Relaxed structures: Pm-3m TlBr(100) on I41/amd TiO2(112)

2 cells of TlBr(100) on 1 of TiO2(112), with [01-1] along [1-10]; the film is strained by −2.3% and −4.2% in the plane and +2.6% along its normal. The learned potential PET-MAD placed the film on the substrate, for up to three pairs of terminations. DFT then relaxed up to 6 Å on each side of the interface, with the rest of the substrate held and the rest of the film rigid, and the same atoms of each slab alone.

The interface (10 Br, 32 O, 16 Ti and 10 Tl atoms), relaxed in r2SCAN+rVV10:
68
Lattice="5.3533 0 0 0 5.4594 0 0 0 53.76" pbc="T T F"
O 5.276 2.22 7.179
O 4.09 4.95 7.181
Ti 4.228 1.005 8.166
Ti 5.136 3.733 8.166
O 0.067 0.151 9.159
O 3.947 2.88 9.161
O 2.679 0.786 9.421
O 1.334 3.515 9.423
Ti 2.595 2.453 10.448
Ti 1.419 5.182 10.445
O 1.326 1.464 11.414
O 2.688 4.193 11.415
O 3.99 2.121 11.798
O 0.023 4.851 11.797
Ti 0 1.102 12.76
Ti 4.015 3.832 12.76
O 4.015 0.102 13.733
O 0 2.831 13.733
O 1.338 0.79 14.12
O 2.677 3.52 14.12
Ti 1.338 2.519 15.093
Ti 2.677 5.249 15.093
O 2.677 1.519 16.065
O 1.338 4.249 16.065
O 0 2.208 16.453
O 4.015 4.937 16.453
Ti 4.015 1.207 17.425
Ti 0 3.937 17.425
O 0 0.207 18.398
O 4.015 2.937 18.398
O 2.677 0.895 18.785
O 1.338 3.625 18.785
Ti 2.677 2.625 19.758
Ti 1.338 5.354 19.758
O 1.316 1.613 20.728
O 2.703 4.344 20.717
O 4.006 2.267 21.11
O 0.006 5 21.111
Ti 5.291 1.285 22.078
Ti 4.072 4.012 22.084
O 4.042 0.204 23.13
O 5.319 2.939 23.135
O 2.678 3.595 23.32
O 1.292 0.858 23.352
Ti 2.488 0.018 24.351
Ti 1.516 2.755 24.383
O 2.618 1.554 25.32
O 1.479 4.279 25.365
Tl 4.814 2.262 26.947
Br 4.903 5.043 28.441
Br 2.297 2.334 28.605
Tl 2.236 5.052 30.365
Tl 4.921 2.318 30.798
Br 2.252 2.32 32.643
Br 4.929 5.05 32.643
Tl 4.929 2.32 34.671
Tl 2.252 5.05 34.671
Br 2.252 2.32 36.699
Br 4.929 5.05 36.699
Tl 4.929 2.32 38.727
Tl 2.252 5.05 38.727
Br 2.252 2.32 40.756
Br 4.929 5.05 40.756
Tl 2.252 5.045 42.587
Tl 4.929 2.318 43.039
Br 2.249 2.317 44.925
Br 4.924 5.057 44.863
Tl 2.251 5.045 46.513

The strained slab of Pm-3m TlBr(100) alone (10 Br and 10 Tl atoms), relaxed in r2SCAN+rVV10:
20
Lattice="5.3533 0 0 0 5.4594 0 0 0 33.6" pbc="T T F"
Tl 4.893 2.309 7.031
Br 2.217 2.31 8.643
Br 4.894 5.04 8.59
Tl 2.219 5.039 10.471
Tl 4.895 2.309 10.893
Br 2.219 2.31 12.747
Br 4.896 5.04 12.747
Tl 4.896 2.31 14.775
Tl 2.219 5.04 14.775
Br 2.219 2.31 16.804
Br 4.896 5.04 16.804
Tl 4.896 2.31 18.832
Tl 2.219 5.04 18.832
Br 2.219 2.31 20.86
Br 4.896 5.04 20.86
Tl 2.219 5.035 22.691
Tl 4.896 2.309 23.143
Br 2.216 2.307 25.029
Br 4.891 5.047 24.967
Tl 2.218 5.035 26.617
